Relaxed structures from a DFT study of an extra B atom in amorphous Ta2N

They can include metastable forms, forms that only their symmetry keeps from distorting, and reference structures, such as a clean host or a free molecule. Many lattices were held, and may come from another functional. Learned potentials proposed many of the starting structures, and made any amorphous part.

A cell of the glass with one added B atom (1 B, 36 N and 72 Ta atoms), relaxed in r2SCAN:
109
Lattice="11.782 -0.0307 0.1631 -0.0304 11.4613 0.0412 0.1618 0.0413 11.2557" pbc="T T T"
N 3.648 1.35 0.059
Ta 4.794 3.211 0.22
Ta 1.883 2.404 0.29
Ta 5.47 0.295 0.428
Ta 10.613 2.285 0.492
Ta 1.851 7.088 0.464
Ta 3.387 9.438 0.573
Ta 0.318 4.641 0.696
Ta 6.354 8.985 0.804
Ta 9.318 9.469 0.902
N 6.182 6.656 0.962
Ta 7.547 2.493 1.062
B 0.304 9.022 1.333
Ta 10.782 7.212 1.412
Ta 0.691 11.268 1.537
N 5.554 1.969 1.73
Ta 3.02 4.773 1.719
Ta 9.38 4.701 1.945
N 6.329 10.575 2.148
Ta 9.13 0.515 2.229
Ta 3.399 0.874 2.241
Ta 4.433 7.279 2.219
N 11.076 1.311 2.316
N 2.842 2.831 2.331
Ta 7.752 7.037 2.286
N 2.547 10.422 2.403
N 2.458 6.6 2.56
Ta 5.757 5.008 2.736
N 9.469 8.271 2.665
N 11.161 4.096 2.835
Ta 0.854 2.73 2.883
Ta 1.858 8.533 2.999
Ta 0.564 5.81 3.229
Ta 6.197 0.891 3.349
Ta 4.638 9.899 3.288
Ta 7.762 9.746 3.47
Ta 10.959 9.416 3.577
N 8.757 5.156 3.846
Ta 7.575 3.381 4.084
N 9.487 10.826 4.08
Ta 11.127 0.745 4.3
Ta 3.576 3.217 4.271
N 5.587 3.315 4.349
Ta 9.893 6.905 4.333
N 7.865 7.682 4.423
Ta 1.632 10.72 4.383
Ta 3.152 6.156 4.514
Ta 5.811 7.65 4.62
Ta 10.262 3.904 4.819
N 0.086 2.525 4.992
Ta 3.97 0.591 5.06
Ta 8.495 0.912 5.162
N 11.384 5.785 5.335
N 10.45 8.564 5.497
Ta 7.843 5.782 5.633
Ta 1.079 4.354 5.754
Ta 0.648 7.747 5.751
Ta 5.345 4.889 5.91
Ta 3.438 8.981 5.903
N 3.225 4.484 5.966
N 4.415 6.994 6.017
Ta 6.214 10.437 6.03
Ta 1.471 1.285 6.164
Ta 5.944 1.931 6.219
N 2.552 10.929 6.326
Ta 8.435 8.436 6.431
N 8.322 10.54 6.451
Ta 10.494 10.453 6.513
Ta 8.092 3.375 7.002
Ta 10.763 2.199 7.054
Ta 10.485 5.495 7.296
N 1.2 2.914 7.383
Ta 3.094 6.092 7.427
N 2.037 8.108 7.387
N 11.817 0.328 7.528
Ta 3.401 3.025 7.645
Ta 5.77 7.613 7.574
N 4.812 9.482 7.655
Ta 1.239 10.141 7.755
Ta 4.033 11.478 7.775
N 6.188 0.346 7.869
Ta 8.328 0.56 7.885
N 7.634 8.188 8.322
Ta 8.059 6.1 8.483
Ta 0.695 7.09 8.743
Ta 5.526 4.881 8.751
Ta 0.447 4.01 8.879
N 7.406 4.022 9.031
Ta 6.248 2.104 9.206
Ta 3.25 8.711 9.166
Ta 9.391 8.831 9.255
Ta 9.287 2.934 9.442
N 4.391 3.297 9.432
Ta 11.226 0.467 9.466
Ta 6.157 10.278 9.491
Ta 2.831 4.878 9.962
Ta 2.67 11.473 10.164
N 0.826 5.713 10.26
Ta 10.111 5.801 10.297
N 10.876 7.705 10.349
N 5.137 8.639 10.308
Ta 0.433 9.352 10.431
N 10.342 10.397 10.532
Ta 8.563 0.255 10.621
N 7.923 9.594 10.648
Ta 4.825 6.653 10.755
N 0.675 1.045 10.877
Ta 7.291 5.013 11.071
N 9.159 3.922 11.344

A cell of the glass after its guest was taken out (36 N and 72 Ta atoms), relaxed in r2SCAN:
108
Lattice="11.782 -0.0307 0.1631 -0.0304 11.4613 0.0412 0.1618 0.0413 11.2557" pbc="T T T"
Ta 4.809 3.205 0.204
Ta 1.889 2.394 0.291
Ta 5.475 0.303 0.415
Ta 1.94 7.008 0.393
Ta 10.606 2.293 0.501
Ta 3.43 9.425 0.534
Ta 0.333 4.624 0.697
Ta 6.367 9.004 0.79
Ta 9.286 9.455 0.913
N 6.196 6.658 0.963
Ta 7.545 2.501 1.072
Ta 10.886 7.252 1.407
Ta 0.645 11.284 1.524
N 5.543 1.963 1.724
Ta 3.039 4.747 1.734
Ta 9.413 4.723 1.948
Ta 9.117 0.504 2.212
Ta 3.366 0.846 2.226
Ta 4.433 7.285 2.199
N 6.285 10.574 2.164
N 11.047 1.314 2.321
N 2.829 2.801 2.332
Ta 7.77 7.056 2.279
N 2.466 10.412 2.35
N 2.473 6.592 2.539
N 9.543 8.262 2.645
Ta 5.762 5.028 2.731
Ta 1.717 8.531 2.745
N 11.177 4.106 2.847
Ta 0.842 2.711 2.88
Ta 0.572 5.846 3.217
Ta 6.169 0.891 3.349
Ta 4.59 9.877 3.276
Ta 7.724 9.764 3.49
Ta 10.924 9.456 3.623
N 8.767 5.184 3.839
Ta 7.572 3.41 4.089
N 9.441 10.849 4.077
Ta 11.102 0.751 4.31
Ta 3.582 3.196 4.258
N 5.583 3.336 4.339
Ta 9.902 6.923 4.348
N 7.869 7.712 4.405
Ta 1.612 10.646 4.358
Ta 3.133 6.191 4.509
Ta 5.804 7.655 4.621
Ta 10.259 3.9 4.815
N 0.081 2.528 4.998
Ta 3.937 0.567 5.052
Ta 8.479 0.926 5.168
N 11.389 5.783 5.339
N 10.448 8.583 5.512
Ta 7.84 5.804 5.626
Ta 1.076 4.342 5.751
Ta 0.653 7.747 5.771
N 3.216 4.489 5.932
Ta 5.333 4.904 5.901
Ta 3.437 8.981 5.928
N 4.411 6.993 6.025
Ta 6.205 10.439 6.035
Ta 1.448 1.258 6.156
Ta 5.928 1.931 6.209
N 2.519 10.907 6.331
Ta 8.429 8.449 6.443
N 8.321 10.55 6.448
Ta 10.491 10.462 6.543
Ta 8.097 3.381 6.999
Ta 10.77 2.204 7.075
Ta 10.501 5.527 7.307
N 1.207 2.903 7.377
Ta 3.076 6.084 7.432
N 2.017 8.114 7.416
N 11.813 0.323 7.562
Ta 3.389 3.025 7.617
Ta 5.773 7.602 7.58
N 4.811 9.484 7.663
Ta 1.232 10.139 7.816
Ta 4.021 11.475 7.771
N 6.179 0.355 7.861
Ta 8.324 0.572 7.892
N 7.654 8.19 8.329
Ta 8.07 6.11 8.505
Ta 5.545 4.858 8.718
Ta 0.465 4.066 8.841
Ta 0.69 7.162 8.815
N 7.424 4.025 9.031
Ta 6.261 2.1 9.207
Ta 3.281 8.697 9.154
Ta 9.45 8.823 9.259
Ta 9.287 2.945 9.446
N 4.401 3.279 9.408
Ta 11.229 0.432 9.507
Ta 6.172 10.271 9.471
Ta 2.857 4.824 9.954
Ta 2.651 11.457 10.157
N 0.87 5.717 10.274
Ta 10.116 5.795 10.335
N 5.178 8.631 10.298
N 10.856 7.695 10.428
Ta 8.547 0.252 10.624
N 7.949 9.598 10.613
N 10.372 10.369 10.565
Ta 4.861 6.638 10.722
Ta 0.491 9.293 10.671
N 0.674 1.081 10.867
Ta 7.297 5.009 11.073
N 3.812 1.376 11.305
N 9.163 3.93 11.357

A cell of the glass with one added B atom (1 B, 36 N and 72 Ta atoms), relaxed in r2SCAN:
109
Lattice="11.5272 -0.1312 -0.1711 -0.134 11.6302 0.1434 -0.1839 0.1497 11.1985" pbc="T T T"
N 4.239 2.062 0.062
N 0.558 0.236 0.191
Ta 10.58 4.013 0.159
Ta 1.864 1.967 0.268
Ta 11.156 6.907 0.263
Ta 6.88 7.705 0.306
N 8.527 3.663 0.547
Ta 4.436 6.337 0.577
N 9.003 7.481 0.718
N 5.144 4.417 0.769
Ta 2.243 8.358 0.779
Ta 1.81 4.992 0.927
Ta 5.795 1.008 1.015
Ta 4.769 9.934 1.028
Ta 10.664 1.225 1.155
N 0.21 8.818 1.269
N 2.741 10.318 1.591
Ta 8.777 5.585 1.713
Ta 3.814 3.218 1.818
N 4.051 7.938 1.895
Ta 8.366 11.337 1.881
Ta 0.678 10.724 2.042
Ta 8.163 2.551 2.324
N 10.434 3.176 2.344
Ta 8.395 8.569 2.544
Ta 5.961 4.771 2.744
Ta 3.159 0.375 2.796
N 7.048 0.868 2.801
N 2.224 4.267 2.883
Ta 0.911 2.593 3.039
Ta 3.254 6.164 3.005
Ta 0.157 5.234 3.131
Ta 5.845 7.726 3.201
Ta 0.564 7.955 3.21
B 9.987 6.875 3.392
Ta 6.135 10.579 3.355
N 7.991 4.457 3.502
Ta 3.268 9.118 3.452
N 11.244 9.893 3.481
Ta 5.441 1.917 3.684
Ta 10.543 0.163 4.007
N 8.535 10.481 3.992
Ta 9.723 3.439 4.454
Ta 8.051 6.329 4.516
N 3.717 1.403 4.687
Ta 3.164 3.702 4.688
N 11.344 1.974 4.811
Ta 9.98 8.884 4.756
Ta 7.709 0.778 5.01
Ta 1.241 10.115 5.081
Ta 2.079 6.545 5.223
Ta 4.929 5.869 5.329
Ta 4.302 11.011 5.277
Ta 1.739 1.216 5.384
Ta 6.742 3.651 5.35
N 6.244 7.51 5.352
N 0.493 8.131 5.414
Ta 10.762 6.236 5.53
Ta 7.296 9.3 5.675
N 3.042 9.326 5.793
N 8.434 2.639 6.063
Ta 0.47 3.883 6.339
N 4.702 4.021 6.267
N 9.327 9.722 6.535
Ta 4.559 1.881 6.561
N 2.441 2.89 6.578
Ta 10.144 1.634 6.709
Ta 4.611 8.348 6.71
N 1.048 5.945 6.933
Ta 7.16 6.553 7.113
Ta 11.214 10.653 7.102
Ta 1.599 8.143 7.337
Ta 8.979 4.491 7.357
Ta 2.886 4.801 7.466
Ta 5.783 11.026 7.535
Ta 9.437 7.977 7.591
Ta 2.688 10.838 7.607
Ta 7.304 1.833 7.809
Ta 8.568 10.938 7.996
N 0.106 2.439 8.139
Ta 5.738 4.024 8.148
N 3.378 7.372 8.243
Ta 2.148 1.735 8.331
Ta 11.234 5.994 8.391
N 9.142 1.371 8.69
Ta 6.854 8.816 8.822
N 7.101 5.335 8.932
N 1.096 11.418 8.869
Ta 5.117 6.503 9.078
N 10.289 10.39 9.191
N 9.801 4.541 9.255
Ta 11.006 0.781 9.37
Ta 4.624 1.214 9.494
Ta 0.738 3.818 9.514
Ta 3.875 9.1 9.533
Ta 0.497 9.227 9.482
N 6.635 2.764 9.614
N 10.309 7.705 9.577
Ta 8.506 6.514 9.846
Ta 2.196 6.639 9.839
Ta 3.614 4.053 10.219
Ta 6.672 11.127 10.403
N 0.383 5.645 10.548
Ta 8.278 1.966 10.601
N 5.662 9.371 10.608
Ta 9.134 9.492 10.695
Ta 2.208 11.21 10.71
Ta 6.615 4.55 10.897
N 8.769 11.569 11.116

A cell of the glass after its guest was taken out (36 N and 72 Ta atoms), relaxed in r2SCAN:
108
Lattice="11.5272 -0.1312 -0.1711 -0.134 11.6302 0.1434 -0.1839 0.1497 11.1985" pbc="T T T"
N 4.256 2.072 0.045
N 0.558 0.236 0.196
Ta 10.591 3.982 0.157
Ta 1.867 1.954 0.273
Ta 11.149 6.872 0.278
Ta 6.884 7.724 0.322
N 8.529 3.666 0.548
Ta 4.437 6.353 0.566
N 5.144 4.432 0.765
N 9.019 7.501 0.818
Ta 2.224 8.352 0.782
Ta 1.826 4.976 0.918
Ta 5.791 1.003 1.014
Ta 4.758 9.922 1.018
Ta 10.649 1.217 1.146
N 0.191 8.8 1.262
N 2.721 10.313 1.584
Ta 8.728 5.581 1.676
Ta 3.825 3.216 1.813
N 4.05 7.946 1.895
Ta 8.362 11.34 1.903
Ta 0.653 10.707 2.044
Ta 8.167 2.551 2.322
N 10.426 3.163 2.333
Ta 8.424 8.574 2.605
Ta 5.982 4.79 2.72
Ta 3.157 0.378 2.775
N 7.036 0.869 2.807
N 2.251 4.267 2.88
Ta 0.899 2.615 3.036
Ta 3.272 6.174 2.997
Ta 0.192 5.22 3.148
Ta 5.876 7.738 3.189
Ta 0.567 7.919 3.192
Ta 3.252 9.128 3.437
Ta 6.123 10.571 3.359
N 7.999 4.474 3.483
N 11.197 9.839 3.455
Ta 5.435 1.92 3.673
Ta 10.523 0.166 4.029
N 8.529 10.502 4.032
Ta 9.73 3.495 4.444
Ta 8.148 6.378 4.472
N 3.706 1.4 4.674
Ta 3.178 3.703 4.685
N 11.339 1.993 4.816
Ta 10.031 8.965 4.892
Ta 7.7 0.795 5.022
Ta 1.218 10.105 5.058
Ta 2.061 6.518 5.207
Ta 6.763 3.669 5.325
Ta 4.956 5.871 5.308
N 0.497 8.089 5.345
Ta 4.277 11.011 5.267
Ta 1.737 1.223 5.378
N 6.257 7.518 5.354
Ta 10.772 6.199 5.544
Ta 7.288 9.305 5.697
N 3.019 9.32 5.776
N 8.445 2.655 6.06
N 4.721 4.021 6.251
Ta 0.485 3.866 6.379
Ta 4.577 1.877 6.546
N 2.467 2.886 6.573
N 9.266 9.756 6.595
Ta 10.135 1.628 6.694
Ta 4.588 8.343 6.689
N 1.033 5.95 6.937
Ta 7.183 6.519 7.078
Ta 11.204 10.633 7.114
Ta 1.567 8.14 7.306
Ta 9 4.465 7.365
Ta 2.893 4.809 7.46
Ta 5.774 11.016 7.524
Ta 9.423 7.957 7.609
Ta 2.667 10.834 7.595
Ta 7.305 1.835 7.806
N 0.12 2.424 8.118
Ta 5.741 4.028 8.14
Ta 8.566 10.946 8.058
N 3.363 7.374 8.216
Ta 2.163 1.736 8.326
Ta 11.218 5.981 8.401
N 9.147 1.391 8.695
Ta 6.837 8.809 8.821
N 7.1 5.348 8.931
N 1.099 11.417 8.87
Ta 5.112 6.509 9.066
N 10.296 10.396 9.228
N 9.817 4.502 9.262
Ta 11.026 0.793 9.364
Ta 4.627 1.211 9.482
Ta 0.751 3.817 9.5
Ta 3.87 9.093 9.518
Ta 0.487 9.218 9.491
N 6.631 2.77 9.607
N 10.298 7.705 9.603
Ta 8.481 6.547 9.843
Ta 2.192 6.648 9.828
Ta 3.623 4.059 10.217
Ta 6.664 11.133 10.406
N 0.396 5.632 10.546
Ta 8.274 1.966 10.601
N 5.663 9.374 10.605
Ta 9.144 9.49 10.747
Ta 2.212 11.202 10.703
Ta 6.617 4.566 10.895
N 8.748 11.559 11.131

A cell of the glass with one added B atom (1 B, 36 N and 72 Ta atoms), relaxed in r2SCAN:
109
Lattice="11.5952 0.0112 0.1437 0.0127 11.5735 0.2392 0.1393 0.2396 11.2834" pbc="T T T"
Ta 11.408 1.563 0.219
Ta 4.711 2.829 0.229
N 1.56 6.407 0.311
Ta 6.48 5.407 0.443
Ta 11.18 7.307 0.519
Ta 3.709 10.222 0.516
Ta 0.811 10.279 0.6
Ta 3.552 5.646 0.827
Ta 6.419 9.913 0.777
N 6.5 1.736 0.875
Ta 9.448 9.814 0.992
Ta 2.476 1.171 1.32
N 9.312 7.615 1.26
Ta 1.083 4.289 1.376
N 10.757 5.125 1.514
N 5.093 4.397 1.647
Ta 8.035 0.569 1.925
Ta 1.879 7.673 1.936
Ta 8.648 5.4 2.011
Ta 7.433 7.826 1.996
Ta 5.004 0.668 2.182
B 0.763 2.264 2.29
Ta 10.048 3 2.291
Ta 4.538 8.016 2.327
Ta 6.746 3.106 2.516
N 7.956 9.953 2.549
Ta 11.333 0.287 2.814
Ta 3.694 3.344 2.913
Ta 11.519 9.055 3.149
Ta 2.728 10.309 3.158
Ta 5.776 5.628 3.309
N 8.275 2.128 3.471
Ta 10.976 5.948 3.497
N 6.398 7.645 3.735
Ta 6.129 9.985 3.652
Ta 2.125 5.5 3.875
N 0.909 7.337 3.881
N 9.886 7.928 3.927
N 5.347 3.789 4.197
N 4.232 9.071 4.205
Ta 2.358 1.204 4.303
Ta 9.134 9.898 4.308
Ta 0.269 3.2 4.462
N 2.445 3.37 4.552
Ta 8.654 3.977 4.566
Ta 9.473 1.141 4.723
Ta 8.272 6.893 4.752
N 0.379 5.202 5.091
Ta 2.356 8.251 5.054
N 2.457 10.567 5.314
Ta 0.417 10.702 5.308
Ta 5.303 7.705 5.451
Ta 5.44 2.355 5.585
Ta 4.237 5.074 5.694
Ta 11.046 7.911 5.698
N 10.242 2.778 5.812
Ta 4.448 10.849 5.815
N 8.378 11.288 5.839
N 3.736 1.259 5.929
N 7.296 2.849 6.426
Ta 7.085 9.756 6.428
Ta 10.278 5.313 6.479
Ta 2.575 3.024 6.625
Ta 6.917 5.13 6.661
Ta 1.54 5.789 6.789
Ta 11.555 1.416 7.046
N 5.069 9.125 7.05
N 5.209 6.341 7.176
Ta 9.799 10.649 7.316
Ta 7.343 0.658 7.364
Ta 9.044 7.942 7.541
Ta 0.997 8.909 7.564
Ta 9.095 3.051 7.657
N 9.498 1.031 7.784
Ta 3.587 7.646 7.842
N 0.276 10.905 7.779
Ta 4.151 1.099 7.987
N 1.826 1.712 8.091
Ta 6.507 7.739 8.225
Ta 6.253 2.999 8.428
Ta 0.408 3.623 8.463
N 1.561 7.1 8.501
N 2.76 9.499 8.53
N 10.154 4.676 8.6
Ta 11.091 6.67 8.836
Ta 4.815 10.137 8.9
Ta 8.172 5.298 9.055
Ta 1.889 11.295 9.144
Ta 5.048 5.439 9.176
Ta 7.835 10.009 9.435
N 4.71 2.071 9.687
Ta 10.812 9.565 9.741
Ta 9.326 0.814 9.835
Ta 1.988 5.529 9.836
Ta 2.624 2.595 9.909
N 3.714 6.93 9.975
N 6.492 4.23 10.161
Ta 6.279 0.785 10.26
N 3.635 4.421 10.421
Ta 2.338 8.464 10.355
N 0.869 3.7 10.61
Ta 8.692 7.601 10.566
N 1.878 0.757 10.739
Ta 5.451 7.947 10.732
Ta 10.554 4.737 10.798
N 10.876 11.366 11.007
Ta 8.147 3.135 11.131
N 8.597 5.368 11.134
N 8.1 11.327 11.318

A cell of the glass after its guest was taken out (36 N and 72 Ta atoms), relaxed in r2SCAN:
108
Lattice="11.5952 0.0112 0.1437 0.0127 11.5735 0.2392 0.1393 0.2396 11.2834" pbc="T T T"
Ta 4.689 2.833 0.254
N 1.551 6.395 0.335
Ta 6.459 5.412 0.445
Ta 11.182 7.285 0.513
Ta 3.666 10.287 0.509
Ta 0.793 10.286 0.609
Ta 6.397 9.919 0.766
N 6.48 1.742 0.877
Ta 3.51 5.631 0.873
Ta 9.443 9.801 0.979
N 9.312 7.603 1.247
Ta 2.369 1.256 1.408
Ta 1.065 4.059 1.408
N 10.775 5.106 1.511
N 5.089 4.398 1.669
Ta 8.002 0.562 1.89
Ta 1.866 7.697 1.939
Ta 8.65 5.396 1.995
Ta 7.433 7.829 1.984
Ta 4.958 0.686 2.188
Ta 10.017 2.99 2.239
Ta 4.529 8.01 2.308
Ta 6.749 3.108 2.517
N 7.952 9.958 2.527
Ta 11.396 0.426 2.794
Ta 3.721 3.344 2.958
Ta 11.523 9.102 3.159
Ta 2.728 10.327 3.167
Ta 5.795 5.631 3.318
N 8.288 2.128 3.45
Ta 10.997 5.909 3.48
Ta 6.127 9.98 3.643
N 6.39 7.66 3.721
Ta 2.131 5.488 3.855
N 0.903 7.329 3.876
N 9.896 7.948 3.915
N 5.412 3.806 4.24
N 4.231 9.076 4.198
Ta 9.136 9.921 4.284
Ta 2.49 1.177 4.389
Ta 0.392 3.115 4.383
Ta 8.675 3.99 4.542
N 2.529 3.389 4.64
Ta 9.508 1.159 4.706
Ta 8.286 6.907 4.729
Ta 2.348 8.274 5.047
N 0.418 5.115 5.06
N 2.461 10.561 5.336
Ta 0.419 10.747 5.293
Ta 5.303 7.709 5.444
Ta 5.445 2.346 5.6
Ta 4.211 5.083 5.7
Ta 11.044 7.918 5.683
N 10.289 2.793 5.763
Ta 4.475 10.842 5.84
N 8.394 11.3 5.82
N 3.769 1.254 6.014
N 7.293 2.863 6.432
Ta 10.323 5.294 6.444
Ta 7.099 9.758 6.424
Ta 6.91 5.128 6.643
Ta 2.616 3.04 6.7
Ta 1.547 5.785 6.789
Ta 11.574 1.429 7.039
N 5.08 9.116 7.056
N 5.209 6.344 7.169
Ta 7.332 0.655 7.335
Ta 9.808 10.656 7.304
Ta 9.04 7.932 7.528
Ta 9.106 3.058 7.614
Ta 0.997 8.922 7.553
N 9.501 1.042 7.749
Ta 3.58 7.649 7.84
N 0.284 10.918 7.779
Ta 4.166 1.089 8.041
N 1.853 1.7 8.129
Ta 6.504 7.733 8.228
Ta 6.256 3.001 8.441
Ta 0.387 3.617 8.47
N 1.55 7.101 8.486
N 2.753 9.501 8.54
N 10.141 4.678 8.592
Ta 11.082 6.663 8.823
Ta 4.821 10.135 8.916
Ta 8.16 5.297 9.038
Ta 5.016 5.442 9.181
Ta 1.885 11.291 9.167
Ta 7.827 10.009 9.426
N 4.692 2.076 9.727
Ta 10.798 9.556 9.721
Ta 9.31 0.819 9.801
Ta 1.967 5.543 9.848
Ta 2.591 2.597 9.969
N 3.693 6.933 9.97
N 6.454 4.244 10.164
Ta 6.28 0.794 10.267
Ta 2.342 8.477 10.367
N 3.604 4.43 10.452
N 0.83 3.685 10.606
Ta 8.689 7.597 10.551
Ta 5.439 7.941 10.73
N 1.903 0.744 10.787
Ta 10.546 4.737 10.816
N 10.859 11.327 10.979
Ta 8.115 3.143 11.106
N 8.578 5.361 11.119
N 8.094 11.318 11.299
Ta 11.461 1.756 11.398

A cell of the glass after its guest was taken out (36 N and 72 Ta atoms), relaxed in r2SCAN:
108
Lattice="11.5952 0.0112 0.1437 0.0127 11.5735 0.2392 0.1393 0.2396 11.2834" pbc="T T T"
Ta 4.696 2.826 0.245
N 1.566 6.426 0.331
Ta 6.457 5.4 0.452
Ta 11.198 7.26 0.503
Ta 3.625 10.254 0.49
Ta 0.781 10.248 0.591
N 6.463 1.737 0.877
Ta 3.509 5.633 0.857
Ta 9.472 9.749 0.893
Ta 6.354 9.959 0.851
N 9.309 7.569 1.231
Ta 2.375 1.21 1.373
Ta 1.033 3.986 1.419
N 10.777 5.077 1.516
Ta 8.057 0.548 1.708
N 5.067 4.385 1.655
Ta 1.94 7.725 1.923
Ta 8.629 5.351 2.01
Ta 7.456 7.856 2.062
Ta 4.923 0.653 2.233
Ta 9.968 2.931 2.255
N 7.962 9.936 2.396
Ta 4.56 8.196 2.477
Ta 6.687 3.015 2.623
Ta 11.42 0.425 2.767
Ta 3.676 3.334 2.928
Ta 11.522 9.053 3.128
Ta 2.669 10.321 3.17
Ta 5.754 5.616 3.28
N 8.253 2.029 3.507
Ta 10.977 5.871 3.473
N 6.341 7.568 3.709
N 0.906 7.3 3.835
Ta 2.126 5.481 3.852
N 9.886 7.865 3.868
Ta 9.086 9.841 4.131
N 5.343 3.81 4.227
Ta 6.874 0.333 4.275
N 4.158 9.119 4.297
Ta 2.488 1.165 4.368
Ta 0.385 3.125 4.425
N 2.511 3.362 4.63
Ta 8.662 3.976 4.574
Ta 9.633 1.153 4.701
Ta 8.252 6.903 4.73
N 0.419 5.117 5.064
Ta 2.303 8.268 5.053
N 2.39 10.578 5.309
Ta 0.385 10.73 5.276
Ta 5.282 7.719 5.414
Ta 5.454 2.271 5.507
Ta 11.022 7.888 5.646
Ta 4.207 5.125 5.697
Ta 4.545 10.833 5.685
N 10.302 2.809 5.81
N 8.42 11.233 5.751
N 3.756 1.212 5.999
Ta 7.165 9.672 6.436
N 7.283 2.935 6.474
Ta 10.325 5.268 6.451
Ta 2.62 3.02 6.688
Ta 6.885 5.088 6.657
Ta 1.552 5.783 6.796
N 5.122 9.098 7.022
Ta 11.562 1.41 7.073
N 5.197 6.335 7.17
Ta 7.291 0.668 7.322
Ta 9.784 10.651 7.278
Ta 9.072 7.914 7.548
Ta 0.964 8.904 7.538
Ta 9.077 3.046 7.648
N 9.456 1.021 7.736
N 0.274 10.904 7.739
Ta 3.587 7.652 7.838
Ta 4.166 1.062 8.014
N 1.86 1.68 8.119
Ta 6.518 7.689 8.223
Ta 6.245 2.977 8.457
Ta 0.397 3.607 8.464
N 1.553 7.099 8.495
N 2.756 9.501 8.47
N 10.153 4.667 8.606
Ta 11.082 6.647 8.837
Ta 4.823 10.107 8.863
Ta 8.16 5.28 9.056
Ta 1.882 11.267 9.144
Ta 5.003 5.437 9.181
Ta 7.825 9.97 9.444
N 4.672 2.032 9.729
Ta 10.801 9.524 9.691
Ta 9.312 0.795 9.788
Ta 1.962 5.522 9.851
Ta 2.596 2.581 9.955
N 3.693 6.926 9.961
N 6.435 4.232 10.176
Ta 6.269 0.77 10.264
Ta 2.274 8.455 10.286
N 3.596 4.413 10.466
N 0.817 3.651 10.608
Ta 8.676 7.564 10.557
N 1.93 0.698 10.766
Ta 10.544 4.713 10.829
Ta 5.405 7.958 10.766
N 10.878 11.31 10.936
Ta 8.106 3.13 11.091
N 8.578 5.349 11.138
N 8.078 11.271 11.261
Ta 11.465 1.731 11.389
